Relaxed point defects in ScMg5 (Cmmm)

Each is one defect in a periodic cell, named by the atoms that it adds and removes. Nearby atoms may have rearranged, and its site needn't be the most stable one. Unless it was free, the lattice is the bulk crystal's, which may come from another functional.

One interstitial H atom (HMg10Sc2), relaxed in r2SCAN with the lattice free:
13
Lattice="-3.8564 -0.4209 -5.0156 -3.706 0.2492 4.8946 5.8298 7.5047 0.5885" pbc="T T T"
Mg -0.257 2.08 -2.45
Mg -5.416 -0.031 -2.326
Mg 1.671 4.672 -2.233
Mg -3.428 2.384 -2.129
Mg -1.461 4.935 -1.944
H 3.814 6.723 -0.195
Mg 1.681 2.337 -0.002
Sc -3.473 0.113 0.184
Mg -1.517 2.673 0.385
Sc 5.563 7.317 0.451
Mg 0.421 5.127 0.643
Mg -0.044 7.368 2.78
Mg -0.089 4.966 5.181
